Relaxed surfaces of BeZn4S5 (I-4)

Miller indices refer to the conventional cell with roughly a = 8.4 Å, c = 5.3 Å. A slab's termination, or an adsorbate's site, needn't be the most stable one. Unless it was free, the lattice is the bulk crystal's, which may come from another functional.

A (120) slab (6 Be, 30 S and 24 Zn atoms), relaxed in r2SCAN:
60
Lattice="5.2896 0 0 0 18.6575 0 0 0 23.5058" pbc="T T F"
S 4.004 3.775 6.874
S 3.97 18.643 6.872
S 3.876 7.658 7.018
S 3.838 11.048 6.984
S 4.133 14.87 7.106
Zn 2.934 1.888 7.467
Zn 2.936 5.664 7.469
Zn 2.924 13.025 7.548
Zn 2.941 16.741 7.497
Be 2.914 9.348 7.576
Zn 5.22 11.189 8.833
Zn 5.198 18.647 8.836
Zn 5.19 3.701 8.864
Zn 5.221 7.528 8.89
S 1.37 9.357 8.917
Be 5.235 14.913 8.881
S 1.162 16.673 8.927
S 1.23 5.609 8.97
S 1.16 13.167 8.986
S 1.319 1.847 9.072
S 4.015 14.942 10.674
S 3.801 0.122 10.757
Be 2.562 1.867 10.825
S 3.786 3.616 10.773
S 3.921 11.195 10.808
Zn 2.577 16.787 10.799
Zn 2.559 5.609 10.9
S 4.011 7.446 10.932
Zn 2.588 9.292 10.926
Zn 2.585 13.097 10.858
Zn 5.233 0.037 12.58
S 1.366 1.883 12.574
Zn 5.204 3.72 12.606
Zn 5.229 14.889 12.648
S 1.141 5.712 12.733
Be 5.206 7.462 12.68
S 1.156 9.207 12.749
Zn 5.222 11.199 12.707
S 1.276 16.792 12.698
S 1.37 13.044 12.832
S 3.964 7.481 14.433
S 3.875 3.72 14.536
S 3.805 14.82 14.52
Zn 2.576 1.801 14.616
Zn 2.545 5.628 14.642
S 3.807 11.314 14.578
Be 2.59 13.073 14.625
S 4.015 18.63 14.589
Zn 2.553 9.339 14.67
Zn 2.575 16.797 14.673
Be 0.27 18.638 15.93
Zn 0.291 3.664 16.036
Zn 0.289 7.441 16.039
Zn 0.297 11.246 16.009
Zn 0.279 14.961 15.958
S 1.488 13.116 16.4
S 1.231 1.671 16.488
S 1.193 16.939 16.522
S 1.359 5.554 16.632
S 1.325 9.343 16.634

A (312) slab (6 Be, 30 S and 24 Zn atoms), relaxed in r2SCAN with the first 20 atoms held:
60
Lattice="6.4657 0 0 2.1383 15.2458 0 0 0 23.5462" pbc="T T F"
S 2.091 3.729 10.706
S 4.315 0.755 10.83
Zn 4.33 3.075 10.809
Zn 2.138 6.054 10.847
Zn 6.424 9.146 10.808
S 4.28 10.06 10.835
Be 4.302 12.189 10.83
S 2.297 12.907 10.806
Zn 2.178 15.236 10.856
S 6.402 6.817 10.972
S 5.311 12.88 12.574
Zn 1.04 3.051 12.676
S 5.362 3.965 12.703
Be 5.384 6.095 12.698
S 3.379 6.812 12.674
Zn 3.26 9.141 12.724
S 7.535 9.906 12.698
Zn 7.55 12.227 12.677
Zn 5.358 15.205 12.715
S 1.018 0.722 12.84
S 4.225 0.668 6.888
S 2.126 12.894 6.927
S 6.383 7.002 7.006
S 4.46 9.796 6.972
S 1.987 3.7 7.131
Zn 4.027 2.818 7.509
Zn 1.811 5.909 7.505
Be 6.209 8.948 7.541
Zn 4.083 11.947 7.509
Zn 8.359 15.064 7.472
Zn 3.234 0.01 8.874
Be 1.084 3.047 8.903
S 5.537 3.775 8.927
Zn 5.441 6.111 8.93
Zn 3.282 9.168 8.868
S 7.503 9.842 8.85
Zn 7.565 12.186 8.883
S 1.081 0.908 8.972
S 3.248 6.856 8.979
S 5.354 12.93 9.124
S 6.411 6.806 14.414
S 2.149 13.119 14.549
Be 0.013 0.007 14.623
S 4.464 0.729 14.558
S 2.167 3.826 14.575
Zn 2.181 6.156 14.607
Zn 4.304 12.218 14.627
Zn 4.361 3.071 14.666
Zn 6.476 9.12 14.65
S 4.261 9.88 14.695
Zn 0.743 2.837 16.044
Zn 5.052 5.953 16.035
Be 2.956 8.967 15.978
Zn 7.321 11.984 16.041
Zn 5.119 15.022 16.005
S 0.932 0.626 16.4
S 3.133 7.028 16.53
S 7.665 9.808 16.515
S 5.335 12.87 16.599
S 5.283 3.807 16.666
